Relaxed structures: I4/mmm HfH2(101) on I41/amd Sn(110)

7 cells of HfH2(101) on 5 of Sn(110), with [31-3] along [1-10]; the film is strained by +1.6% and −2.9% in the plane and +1.0% along its normal. The learned potential PET-MAD placed the film on the substrate, for up to three pairs of terminations. DFT then relaxed up to 6 Å on each side of the interface, with the rest of the substrate held and the rest of the film rigid, and the same atoms of each slab alone.

The interface (56 H, 28 Hf and 30 Sn atoms), relaxed in r2SCAN+rVV10:
114
Lattice="0 8.254 0 -7.9632 4.127 0 0 0 35.84" pbc="T T F"
Sn -6.366 4.132 6.961
Sn -3.181 4.132 6.961
Sn -7.958 8.259 6.961
Sn -4.773 8.259 6.961
Sn -1.588 8.259 6.961
Sn -2.378 2.068 8.948
Sn -7.156 6.195 8.948
Sn -3.97 6.195 8.948
Sn -0.785 6.195 8.948
Sn -5.563 10.322 8.948
Sn -7.953 4.132 11.082
Sn -4.768 4.132 11.082
Sn -1.582 4.132 11.082
Sn -6.36 8.259 11.082
Sn -3.175 8.259 11.082
Sn -3.732 2.203 13.084
Sn -0.601 2.15 13.089
Sn -5.472 6.176 13.115
Sn -2.201 6.255 13.107
Sn -6.896 10.455 13.134
Sn -4.791 8.364 15.03
Sn -0.149 4.376 15.111
Sn -3.317 4.381 15.215
Sn -1.617 8.39 15.18
Sn -6.414 4.197 15.475
Sn -2.197 2.359 17.15
Sn -3.615 6.618 17.214
Sn -6.899 6.76 17.178
Sn -5.229 10.165 17.245
Sn -0.443 6.385 17.25
H -0.668 4.351 19.118
H -4.087 4.896 19.091
H -7.478 5.496 19.197
H -5.196 7.927 19.231
H -1.788 7.385 19.3
H -2.927 2.022 19.44
H -6.362 10.926 19.37
Hf -2.216 5.5 19.72
Hf -6.772 9.048 19.707
Hf -1.048 2.554 19.815
Hf -5.611 6.087 19.767
Hf -3.355 8.461 19.815
Hf -4.486 3.146 19.869
Hf -7.911 12.008 19.904
H -2.614 3.682 20.535
H -0.379 5.995 20.538
H -3.768 6.591 20.529
H -7.154 7.208 20.523
H -6.045 4.27 20.564
H -1.514 8.98 20.575
H -4.943 9.544 20.56
H -2.272 5.369 21.825
H -6.827 8.907 21.821
H -1.152 2.425 21.884
H -4.569 3.013 21.897
H -5.688 5.962 21.855
H -0.014 7.721 21.907
H -3.422 8.314 21.86
Hf -3.84 6.471 22.549
Hf -2.7 3.544 22.576
Hf -6.123 4.138 22.598
Hf -0.437 5.873 22.56
Hf -7.247 7.072 22.554
Hf -1.584 8.848 22.593
Hf -4.999 9.427 22.571
H -3.152 1.68 23.273
H -0.854 4.021 23.268
H -4.272 4.622 23.277
H -7.695 5.22 23.28
H -2 6.971 23.267
H -5.407 7.56 23.262
H -6.559 10.516 23.27
H -2.805 3.304 24.616
H -6.218 3.893 24.616
H -0.53 5.662 24.616
H -3.943 6.252 24.616
H -7.356 6.841 24.616
H -1.667 8.61 24.616
H -5.08 9.2 24.616
Hf -0.952 3.81 25.301
Hf -4.365 4.4 25.301
Hf -7.777 4.989 25.301
Hf -2.089 6.758 25.301
Hf -5.502 7.348 25.301
Hf -3.227 9.706 25.301
Hf -6.64 10.295 25.301
H -1.375 1.955 26.049
H -4.788 2.544 26.049
H -2.513 4.903 26.049
H -5.926 5.492 26.049
H -0.238 7.261 26.049
H -3.651 7.851 26.049
H -7.063 8.44 26.049
H -1.014 3.591 27.376
H -4.426 4.181 27.376
H -7.839 4.771 27.376
H -2.151 6.539 27.376
H -5.564 7.129 27.376
H -3.289 9.487 27.376
H -6.702 10.077 27.376
Hf -1.445 1.721 28.074
Hf -2.583 4.668 28.074
Hf -5.996 5.258 28.074
Hf -0.308 7.027 28.074
Hf -3.721 7.616 28.074
Hf -7.133 8.206 28.074
Hf -4.858 10.564 28.074
H -2.992 2.847 28.9
H -6.405 3.436 28.9
H -0.717 5.205 28.9
H -4.13 5.795 28.9
H -7.543 6.384 28.9
H -1.855 8.153 28.9
H -5.268 8.742 28.9

The strained slab of I4/mmm HfH2(101) alone (56 H and 28 Hf atoms), relaxed in r2SCAN+rVV10:
84
Lattice="0 8.254 0 -7.9632 4.127 0 0 0 23.04" pbc="T T F"
H -2.853 2.239 6.573
H -0.578 4.598 6.573
H -3.991 5.187 6.573
H -7.404 5.777 6.573
H -1.716 7.545 6.573
H -5.129 8.135 6.573
H -6.266 11.083 6.573
Hf -0.987 2.796 7.451
Hf -4.399 3.386 7.451
Hf -2.124 5.744 7.451
Hf -5.537 6.334 7.451
Hf -3.262 8.692 7.451
Hf -6.675 9.282 7.451
Hf -7.812 12.229 7.451
H -1.422 0.924 8.088
H -2.56 3.872 8.088
H -5.973 4.462 8.088
H -0.285 6.23 8.088
H -3.697 6.82 8.088
H -7.11 7.409 8.088
H -4.835 9.768 8.088
H -1.098 2.546 9.42
H -4.51 3.135 9.42
H -2.235 5.494 9.42
H -5.648 6.083 9.42
H -3.373 8.441 9.42
H -6.786 9.031 9.42
H -7.923 11.979 9.42
Hf -2.675 3.619 10.157
Hf -6.088 4.208 10.156
Hf -0.4 5.977 10.156
Hf -3.812 6.566 10.157
Hf -7.225 7.156 10.156
Hf -1.537 8.925 10.157
Hf -4.95 9.514 10.156
H -3.106 1.76 10.848
H -0.83 4.118 10.848
H -4.243 4.708 10.848
H -7.656 5.297 10.848
H -1.968 7.066 10.848
H -5.381 7.656 10.848
H -6.518 10.604 10.848
H -2.802 3.363 12.183
H -6.215 3.953 12.183
H -0.527 5.722 12.183
H -3.94 6.311 12.183
H -7.353 6.901 12.183
H -1.665 8.669 12.183
H -5.077 9.259 12.183
Hf -0.949 3.87 12.869
Hf -4.362 4.459 12.869
Hf -7.774 5.049 12.869
Hf -2.086 6.817 12.869
Hf -5.499 7.407 12.869
Hf -3.224 9.765 12.869
Hf -6.637 10.355 12.869
H -1.372 2.014 13.616
H -4.785 2.604 13.616
H -2.51 4.962 13.616
H -5.923 5.552 13.616
H -0.235 7.321 13.616
H -3.648 7.91 13.616
H -7.06 8.5 13.616
H -1.011 3.651 14.944
H -4.424 4.241 14.944
H -7.836 4.83 14.944
H -2.148 6.599 14.944
H -5.561 7.188 14.944
H -3.286 9.547 14.944
H -6.699 10.136 14.944
Hf -1.442 1.78 15.642
Hf -2.58 4.728 15.642
Hf -5.993 5.318 15.642
Hf -0.305 7.086 15.642
Hf -3.717 7.676 15.642
Hf -7.13 8.266 15.642
Hf -4.855 10.624 15.642
H -2.989 2.906 16.468
H -6.402 3.496 16.468
H -0.714 5.265 16.468
H -4.127 5.854 16.468
H -7.54 6.444 16.468
H -1.852 8.213 16.468
H -5.264 8.802 16.468
